Relaxed surfaces of Ti7TaN8 (Fm-3m)

Miller indices refer to the conventional cell with roughly a = 8.6 Å. A slab's termination, or an adsorbate's site, needn't be the most stable one. Unless it was free, the lattice is the bulk crystal's, which may come from another functional.

A (100) slab with O added as an adsorbate (16 N, 1 O, 2 Ta and 14 Ti atoms), relaxed in r2SCAN with the first 16 atoms held:
33
Lattice="6.0195 0 0 0 6.0195 0 0 0 21.2992" pbc="T T F"
N 0 0 6.141
N 3.01 0 6.179
N 0 3.01 6.179
N 3.01 3.01 6.186
Ti 1.507 1.507 6.327
Ti 4.513 1.507 6.327
Ti 1.507 4.513 6.327
Ti 4.513 4.513 6.327
Ta 0 0 8.343
Ti 3.01 0 8.343
N 1.515 1.515 8.343
N 4.504 1.515 8.343
Ti 0 3.01 8.343
Ti 3.01 3.01 8.343
N 1.515 4.504 8.343
N 4.504 4.504 8.343
N 3.01 -0.001 10.481
N 6.019 0.001 10.525
Ti 1.543 1.542 10.452
Ti 4.478 1.542 10.452
N 0.001 3.01 10.481
N 3.011 3.009 10.478
Ti 1.544 4.476 10.452
Ti 4.477 4.477 10.452
Ti 6.019 0.001 12.467
Ti 0.003 3.012 12.467
Ti 3.007 6.017 12.467
N 1.503 1.502 12.602
N 4.517 1.502 12.603
N 1.502 4.517 12.602
N 4.518 4.517 12.602
Ta 3.014 3.006 13.078
O 3.015 3.005 14.802

A (100) slab (16 N, 2 Ta and 14 Ti atoms), relaxed in r2SCAN with the first 16 atoms held:
32
Lattice="6.0195 0 0 0 6.0195 0 0 0 21.2992" pbc="T T F"
N 0 0 6.141
N 3.01 0 6.179
N 0 3.01 6.179
N 3.01 3.01 6.186
Ti 1.507 1.507 6.327
Ti 4.513 1.507 6.327
Ti 1.507 4.513 6.327
Ti 4.513 4.513 6.327
Ta 0 0 8.343
Ti 3.01 0 8.343
N 1.515 1.515 8.343
N 4.504 1.515 8.343
Ti 0 3.01 8.343
Ti 3.01 3.01 8.343
N 1.515 4.504 8.343
N 4.504 4.504 8.343
N 0 0 10.502
N 3.01 0 10.484
Ti 1.501 1.502 10.487
Ti 4.518 1.502 10.487
N 0 3.01 10.484
N 3.009 3.01 10.475
Ti 1.501 4.518 10.486
Ti 4.518 4.518 10.487
Ti 3.01 0 12.484
Ti 6.019 0.001 12.5
Ti 0 3.01 12.484
Ta 3.01 3.009 12.495
N 1.503 1.504 12.681
N 4.516 1.504 12.683
N 1.503 4.517 12.681
N 4.516 4.517 12.681

A (100) slab (16 N, 2 Ta and 14 Ti atoms), relaxed in HSE06+D4 with the first 16 atoms held:
32
Lattice="6.0195 0 0 0 6.0195 0 0 0 21.2992" pbc="T T F"
N 0 0 6.141
N 3.01 0 6.179
N 0 3.01 6.179
N 3.01 3.01 6.186
Ti 1.507 1.507 6.327
Ti 4.513 1.507 6.327
Ti 1.507 4.513 6.327
Ti 4.513 4.513 6.327
Ta 0 0 8.343
Ti 3.01 0 8.343
N 1.515 1.515 8.343
N 4.504 1.515 8.343
Ti 0 3.01 8.343
Ti 3.01 3.01 8.343
N 1.515 4.504 8.343
N 4.504 4.504 8.343
N 3.01 0 10.438
Ti 1.507 1.507 10.403
Ti 4.513 1.507 10.403
N 0 3.01 10.438
N 3.01 3.01 10.415
Ti 1.507 4.513 10.403
Ti 4.513 4.513 10.403
N 0 0 10.481
Ti 0 0 12.41
Ti 3.01 0 12.394
Ti 0 3.01 12.394
Ta 3.01 3.01 12.407
N 1.499 1.499 12.587
N 4.52 1.499 12.587
N 1.499 4.52 12.587
N 4.52 4.52 12.587

A (100) slab with O added as an adsorbate (16 N, 1 O, 2 Ta and 14 Ti atoms), relaxed in HSE06+D4 with the first 16 atoms held:
33
Lattice="6.0195 0 0 0 6.0195 0 0 0 21.2992" pbc="T T F"
N 0 0 6.141
N 3.01 0 6.179
N 0 3.01 6.179
N 3.01 3.01 6.186
Ti 1.507 1.507 6.327
Ti 4.513 1.507 6.327
Ti 1.507 4.513 6.327
Ti 4.513 4.513 6.327
Ta 0 0 8.343
Ti 3.01 0 8.343
N 1.515 1.515 8.343
N 4.504 1.515 8.343
Ti 0 3.01 8.343
Ti 3.01 3.01 8.343
N 1.515 4.504 8.343
N 4.504 4.504 8.343
N 3.01 0 10.443
Ti 1.559 1.558 10.371
Ti 4.461 1.558 10.371
N 0 3.01 10.443
Ti 1.558 4.461 10.371
Ti 4.461 4.461 10.371
N 0 0 10.513
N 3.01 3.01 10.457
Ti 0 0 12.385
Ti 3.01 0 12.371
Ti 0 3.009 12.371
N 1.498 1.498 12.518
N 4.521 1.498 12.518
N 1.498 4.522 12.518
N 4.522 4.521 12.518
Ta 3.01 3.01 12.977
O 3.009 3.01 14.695
